Relaxed point defects in Mg2Ir2NiCo (Ama2)

Each is one defect in a periodic cell, named by the atoms that it adds and removes. Nearby atoms may have rearranged, and its site needn't be the most stable one. Unless it was free, the lattice is the bulk crystal's, which may come from another functional.

One Mg vacancy (Co8Ir16Mg15Ni8, net moment 0.2 μB), relaxed in r2SCAN:
47
Lattice="8.3188 0 4.9082 -8.3188 0 4.9082 0 -8.5301 -4.9082" pbc="T T T"
Mg -0.469 -7.042 -2.562
Co 2.071 -7.809 -1.211
Ir -2.093 -5.008 -1.145
Ir -0.007 -8.523 -0.033
Ni -2.075 -7.088 0.031
Ni 6.231 -7.091 0.023
Mg -4.829 -5.683 0.018
Mg 0.514 -5.698 0.029
Mg 3.63 -5.69 0.016
Mg -0.521 -2.852 0.022
Ir 0.006 -0.053 -0.017
Co -2.082 -4.996 1.231
Co 6.246 -4.989 1.231
Co 2.091 -3.544 1.212
Ir -6.242 -7.831 1.32
Ir 2.07 -7.787 1.323
Ir -2.087 -0.735 1.31
Ir -4.162 -4.282 2.401
Ir 4.159 -4.271 2.404
Ir -0.003 -4.24 2.4
Mg -3.622 -7.117 2.46
Mg 4.693 -7.111 2.489
Ni -6.253 -5.726 2.482
Ni 2.076 -5.685 2.463
Ir 8.317 -4.246 2.465
Ni -2.092 -2.823 2.481
Ni 6.236 -2.822 2.484
Mg -4.692 -1.418 2.473
Mg 0.518 -1.41 2.495
Mg 3.618 -1.417 2.479
Mg -0.458 -7.035 2.629
Co 2.075 -7.803 3.708
Ir -6.222 -3.538 3.746
Ir 2.074 -3.5 3.732
Co -2.071 -0.72 3.689
Co 6.237 -0.722 3.686
Ir -2.079 -5.003 3.761
Mg -0.477 -2.975 4.934
Mg 4.676 -2.863 4.926
Mg -3.609 -2.849 4.929
Ni -6.217 -1.459 4.926
Ir -4.153 -0.001 4.867
Ir 4.151 0.001 4.871
Ni 2.068 -1.439 4.951
Co 2.06 -3.565 6.121
Ir -2.069 -0.735 6.216
Mg 0.522 -1.409 7.377
